Relaxed crystal structures

La4P3Br (Cmmm), relaxed in r2SCAN:
{"group": "Cmmm", "cell": {"a": 8.647, "b": 12.14, "c": 4.277}, "sites": [["La", "4g", 0.2705, 0, 0], ["La", "4j", 0, 0.2589, 0.5], ["P", "2c", 0.5, 0, 0.5], ["P", "4e", 0.25, 0.25, 0], ["Br", "2d", 0, 0, 0.5]]}

CoIn8 (P-62m), relaxed in r2SCAN:
{"group": "P-62m", "cell": {"a": 7.754, "c": 4.054}, "sites": [["Co", "1a", 0, 0, 0], ["In", "2d", "1/3", "2/3", 0.5], ["In", "3f", 0.3523, 0, 0], ["In", "3g", 0.7638, 0, 0.5]]}

CoIn8 (I422), relaxed in r2SCAN:
{"group": "I422", "cell": {"a": 6.077, "c": 12.112}, "sites": [["Co", "2a", 0, 0, 0], ["In", "16k", 0.274, 0.2296, 0.1259]]}

La4P3Br (R-3m), relaxed in r2SCAN:
{"group": "R-3m", "cell": {"a": 4.297, "c": 42.497}, "sites": [["Br", "3a", 0, 0, 0], ["La", "6c", 0, 0, 0.382], ["La", "6c", 0, 0, 0.1267], ["P", "6c", 0, 0, 0.2495], ["P", "3b", 0, 0, 0.5]]}
